Relaxed surfaces of Te3Li4Ag2 (P-3m1)

Miller indices refer to the conventional cell with roughly a = 4.7 Å, c = 11.1 Å. A slab's termination, or an adsorbate's site, needn't be the most stable one. Unless it was free, the lattice is the bulk crystal's, which may come from another functional.

A (0001) slab (2 Ag, 4 Li and 3 Te atoms), relaxed in r2SCAN+D4 with the first 3 atoms held:
9
Lattice="4.6436 0 0 -2.3218 4.0215 0 0 0 23.9291" pbc="T T F"
Li 0 0 10.982
Te 0 2.681 12.009
Li 2.322 1.34 12.868
Te 0 0 7.862
Ag 2.322 1.34 8.454
Ag 0 2.681 9.236
Li 0 2.681 14.795
Te 2.322 1.34 15.735
Li 0 0 16.377

A (0001) slab (2 Ag, 4 Li and 3 Te atoms), relaxed in r2SCAN+D4:
9
Lattice="4.6436 0 0 -2.3218 4.0215 0 0 0 23.7674" pbc="T T F"
Li 0 2.681 7.472
Te 2.322 1.34 8.007
Li 0 0 9.127
Ag 2.322 1.34 10.832
Te 0 0 11.884
Ag 0 2.681 12.935
Li 0 0 14.64
Te 0 2.681 15.76
Li 2.322 1.34 16.296

A (01-11) slab (6 Ag, 12 Li and 9 Te atoms), relaxed in r2SCAN+D4 with the first 9 atoms held:
27
Lattice="4.6436 0 0 -2.3218 12.0338 0 0 0 23.9038" pbc="T T F"
Li 2.322 3.981 11.017
Li 0 8.067 10.99
Ag 2.322 12.002 11.018
Te 0 5.397 11.937
Te 2.322 1.344 11.952
Te 2.322 9.325 11.967
Ag 0 2.72 12.886
Li 2.322 6.654 12.914
Li 0 10.741 12.887
Li 2.322 6.694 7.47
Li 0 2.697 7.576
Te 0 0.024 7.923
Ag 0 10.631 8.143
Te 2.322 4.037 8.183
Te 0 7.914 8.203
Li 2.322 9.369 9.135
Ag 2.322 1.322 9.155
Li 0 5.298 9.2
Ag 2.322 1.366 14.749
Li 2.322 9.423 14.704
Li 0 5.353 14.769
Te 2.322 6.808 15.701
Te 0 10.684 15.721
Ag 2.322 4.091 15.761
Te 0 2.663 15.981
Li 2.322 12.024 16.327
Li 0 8.028 16.433

A (01-12) slab (8 Ag, 16 Li and 12 Te atoms), relaxed in r2SCAN+D4 with the first 14 atoms held:
36
Lattice="4.6436 0 0 0 13.9043 0 0 0 27.4776" pbc="T T F"
Ag 0 0.748 11.575
Li 2.322 7.698 11.576
Te 2.322 2.326 12.099
Ag 0 3.905 12.622
Li 2.322 10.859 12.621
Te 0 12.335 13.218
Li 2.322 0.044 13.717
Li 0 6.934 13.761
Te 2.322 8.548 14.26
Ag 2.322 3.074 14.855
Li 0 10.024 14.857
Te 0 4.652 15.379
Ag 2.322 6.231 15.903
Li 0 13.185 15.901
Li 0 2.431 7.434
Te 2.322 3.938 7.717
Li 0 5.165 8.432
Te 0 13.897 8.609
Ag 2.322 12.621 9.214
Ag 2.322 1.653 9.359
Li 0 8.684 9.65
Te 2.322 9.999 9.981
Li 2.322 4.589 10.456
Li 0 11.66 10.475
Te 0 6.247 10.961
Te 2.322 0.731 16.517
Li 0 2.39 17.022
Li 2.322 9.223 17.002
Te 0 10.884 17.497
Li 2.322 12.199 17.827
Ag 0 5.326 18.119
Ag 0 8.262 18.263
Te 2.322 6.986 18.869
Li 2.322 1.814 19.045
Te 0 3.041 19.761
Li 2.322 4.548 20.043

A (01-13) slab (8 Ag, 16 Li and 12 Te atoms), relaxed in r2SCAN+D4 with the first 16 atoms held:
36
Lattice="4.6436 0 0 -2.3218 16.5587 0 0 0 26.7401" pbc="T T F"
Te 0 12.962 11.107
Li 2.322 14.642 11.277
Ag 0 1.279 11.792
Te 2.322 2.93 11.993
Ag 0 4.581 12.194
Li 0 7.776 12.709
Te 2.322 9.456 12.879
Li 0 11.021 13.171
Li 0 14.327 13.569
Te 2.322 15.892 13.861
Li 2.322 1.014 14.031
Ag 2.322 4.209 14.547
Te 0 5.86 14.747
Ag 2.322 7.511 14.948
Li 2.322 10.706 15.464
Te 0 12.386 15.633
Li 0 2.185 7.436
Te 2.322 3.698 7.374
Li 0 5.115 7.817
Te 2.322 16.539 9.047
Ag 2.322 1.775 9.421
Li 2.322 4.809 9.943
Ag 0 15.416 9.887
Te 0 6.565 10.148
Li 2.322 7.836 10.646
Li 2.322 11.585 11.088
Li 2.322 13.763 15.653
Li 0 0.954 16.094
Te 2.322 2.225 16.592
Li 0 3.981 16.797
Ag 0 9.933 16.853
Ag 0 7.014 17.32
Te 2.322 8.809 17.693
Li 2.322 3.675 18.923
Li 2.322 6.605 19.304
Te 0 5.092 19.366
